Relaxed structures from a DFT study of these cases:
- bulk polar (Pca21) Hf0.5Zr0.5O2; ordered alloy, stress-free
- bulk hcp Ru; stress-free
- a shorted capacitor of polar (Pca21) Hf0.5Zr0.5O2 (111) between Ru(0001) electrodes; 6 cation planes thick, ordered alloy, hcp Ru strained to fit the film, abrupt single-domain model

They can include metastable forms, forms that only their symmetry keeps from distorting, and reference structures, such as a clean host or a free molecule. Many lattices were held, and may come from another functional. Learned potentials proposed many of the starting structures, and made any amorphous part.

A periodic stack of film and electrode (2 F, 12 Hf, 48 O, 42 Ru and 12 Zr atoms), relaxed in r2SCAN+rVV10 with its third lattice vector free:
116
Lattice="-3.4862 6.227 0 -7.2698 0 0 1.1523 -0.8953 31.0672" pbc="T T T"
Hf -8.96 3.214 0.157
O -3.525 1.987 0.478
O -9.048 5.372 0.916
O -6.947 2.93 0.955
O -0.661 0.39 1.699
O -4.598 3.76 1.908
O -3.336 -0.014 2.058
O -1.872 3.192 2.255
Hf -3.568 2.032 2.743
O -5.486 1.162 2.753
Zr -7.297 2.084 2.889
Zr -8.684 5.267 2.992
Hf -5.181 5.336 3.08
O -6.946 4.1 3.493
O -1.779 1.196 3.8
O -3.236 5.106 3.869
O -4.126 2.535 4.617
O -8.073 5.849 4.939
O -6.843 2.104 5.053
O -5.361 5.317 5.211
O -8.976 3.293 5.64
Hf -7.031 4.133 5.729
Zr -3.521 4.199 5.833
Zr -1.419 1.16 5.915
Hf -5.176 1.243 6.021
O -6.945 -0.01 6.437
O -3.229 1.038 6.82
O -5.25 3.315 6.756
O -7.622 4.65 7.584
O -8.067 1.757 7.868
O -3.054 4.208 7.984
O -5.36 1.211 8.15
O -5.184 5.414 8.545
Hf -7.038 0.022 8.644
Zr -3.513 0.093 8.772
Zr -4.895 3.269 8.875
Hf -8.671 3.355 8.982
O -3.146 2.112 9.404
O -8.765 5.436 9.7
O -6.72 3.214 9.777
O -0.389 0.587 10.502
O -4.213 3.94 10.772
O -3.023 0.064 10.869
O -8.842 3.324 11.134
O -5.191 1.395 11.302
Hf -3.269 2.102 11.628
Zr -6.997 2.212 11.69
Zr -8.398 5.428 11.776
Hf -4.824 5.481 11.886
O -6.558 4.252 12.382
O -1.504 1.341 12.71
O -2.917 5.55 12.746
O -4.012 0.22 13.334
O -3.908 2.941 13.376
O -6.533 2.13 13.796
F -8.638 3.926 13.873
O -4.94 5.467 14.186
Hf -6.605 4.31 14.481
Zr -0.947 1.211 14.702
Hf -4.706 1.313 14.832
Zr -3.273 4.277 14.812
O -6.474 0.23 15.487
O -2.785 1.999 15.47
O -5.083 3.372 15.589
O -7.409 5.658 15.71
F -7.669 2.96 15.781
Ru -3.058 1.789 17.64
Ru -5.87 0.776 17.68
Ru -5.132 3.564 17.683
Ru -7.235 5.364 17.724
Ru -1.112 -0.013 17.754
Ru -7.814 2.667 17.826
Ru -2.595 4.429 17.758
Ru -2.661 0.271 19.737
Ru -4.697 2.034 19.687
Ru -6.71 3.849 19.747
Ru -7.327 1.138 19.771
Ru -2.115 2.947 19.761
Ru -4.108 4.716 19.783
Ru -8.771 5.598 19.763
Ru -3.156 1.755 21.844
Ru -7.797 2.658 21.849
Ru -1.12 -0.022 21.872
Ru -5.753 0.876 21.852
Ru -5.178 3.527 21.853
Ru -2.557 4.428 21.872
Ru -7.212 5.316 21.858
Ru -5.287 -0.635 23.998
Ru -2.653 0.261 23.981
Ru -7.324 1.156 23.993
Ru -4.703 2.042 23.989
Ru -2.076 2.94 24.005
Ru -6.734 3.806 24
Ru -4.107 4.713 24.017
Ru -1.115 -0.032 26.133
Ru -5.766 0.87 26.077
Ru -3.144 1.752 26.071
Ru -7.816 2.626 26.125
Ru -5.155 3.526 26.108
Ru -7.193 5.315 26.076
Ru -2.561 4.424 26.158
Ru -5.176 -0.535 28.119
Ru -2.65 0.238 28.102
Ru -0.033 1.092 28.142
Ru -4.665 2.039 28.074
Ru -6.705 3.791 28.082
Ru -2.123 2.925 28.19
Ru -4.178 4.679 28.225
O -6.671 3.54 30.043
O -4.503 0.154 30.232
O 0.066 0.715 30.184
O -2.145 3.277 30.293
O -4.322 4.431 30.581
Hf -2.392 5.279 30.924
Zr -4.052 2.274 30.968
Zr -6.203 5.295 31.002

A periodic stack of film and electrode (2 F, 12 Hf, 48 O, 42 Ru and 12 Zr atoms), relaxed in r2SCAN+rVV10 with its third lattice vector free:
116
Lattice="-3.4862 6.227 0 -7.2698 0 0 -1.5337 -3.0297 31.5538" pbc="T T T"
Zr -5.192 3.184 0.019
Hf -9.036 3.278 0.232
O -3.427 1.968 0.536
O -8.982 5.327 0.817
O -7.055 3.016 0.942
O -0.617 0.369 1.648
O -4.647 3.658 1.98
O -3.36 -0.005 2.113
O -9.193 3.229 2.295
O -5.5 1.15 2.747
Hf -3.558 1.986 2.788
Zr -7.292 2.084 2.85
Zr -8.679 5.275 2.975
Hf -5.177 5.343 3.039
O -6.96 4.095 3.488
O -1.742 1.196 3.778
O -10.513 5.099 3.855
O -4.107 2.494 4.651
O -4.617 -0.397 4.935
O -6.84 2.105 5.047
O -5.371 5.315 5.174
O -8.981 3.282 5.658
Hf -7.031 4.127 5.706
Zr -3.522 4.207 5.814
Zr -1.423 1.156 5.906
Hf -5.184 1.234 6.022
O -6.964 -0.011 6.431
O -5.249 3.323 6.741
O -3.234 0.99 6.818
O -7.606 4.624 7.588
O -8.089 1.734 7.873
O -10.327 4.218 7.983
O -5.371 1.204 8.143
O -1.712 -0.819 8.578
Hf -7.043 0.019 8.659
Zr -3.526 0.086 8.772
Zr -4.91 3.283 8.855
Hf -8.666 3.357 8.957
O -3.175 2.104 9.378
O -5.263 -0.792 9.701
O -6.719 3.126 9.775
O -7.633 0.531 10.532
O -4.276 3.897 10.774
O -3.057 0.077 10.931
O -8.845 3.331 11.097
O -5.2 1.286 11.525
Hf -3.258 2.138 11.571
Zr -7.027 2.191 11.705
Zr -4.897 -0.845 11.815
Hf -1.382 -0.767 11.941
O -6.612 4.21 12.368
O -8.793 1.329 12.65
O -6.705 -0.895 12.746
O -3.947 2.796 13.331
O -4.187 -0.2 13.738
O -6.607 2.171 13.851
O -1.555 -0.735 14.124
O -8.64 3.522 14.366
Hf -6.746 4.26 14.547
Zr -8.354 1.293 14.748
Zr -10.518 4.255 14.686
Hf -4.905 1.363 14.768
O -6.545 0.116 15.341
O -2.984 1.702 15.423
O -5.064 3.381 15.473
Ru -5.941 0.43 17.396
Ru -3.84 -1.286 17.474
Ru -8.463 -0.377 17.526
Ru -3.15 1.403 17.454
Ru -7.881 2.34 17.5
Ru -5.264 3.238 17.495
Ru -9.862 4.082 17.553
Ru -2.75 -0.1 19.522
Ru -7.388 0.812 19.527
Ru -4.788 1.677 19.478
Ru -9.418 2.567 19.547
Ru -6.829 3.486 19.549
Ru -7.965 -1.87 19.555
Ru -5.35 -0.972 19.554
Ru -8.466 -0.382 21.633
Ru -5.837 0.518 21.632
Ru -3.246 1.397 21.623
Ru -7.874 2.295 21.644
Ru -5.261 3.167 21.614
Ru -3.815 -1.275 21.651
Ru -9.904 4.067 21.65
Ru -7.397 0.789 23.744
Ru -7.997 -1.881 23.769
Ru -5.355 -0.978 23.793
Ru -2.747 -0.083 23.751
Ru -4.779 1.687 23.769
Ru -9.438 2.566 23.767
Ru -6.8 3.463 23.785
Ru -6.444 -2.143 25.872
Ru -3.783 -1.264 25.89
Ru -8.463 -0.388 25.881
Ru -5.838 0.531 25.896
Ru -10.521 1.388 25.895
Ru -7.865 2.272 25.852
Ru -5.238 3.165 25.9
Ru -5.364 -1.01 27.926
Ru -10.003 -0.024 27.904
Ru -7.434 0.706 27.887
Ru -9.341 2.6 27.868
Ru -7.912 -1.79 27.967
Ru -4.768 1.577 27.979
Ru -6.924 3.473 27.951
O -5.243 3.177 29.123
O -4.97 -2.466 29.447
F -9.43 1.277 30.356
F -2.727 -1.409 30.723
O -4.893 1.119 30.83
O -7.213 -1.819 30.951
O -7.083 2.219 31.322
Hf -5.038 3.113 31.31
Zr -5.367 -2.986 31.417
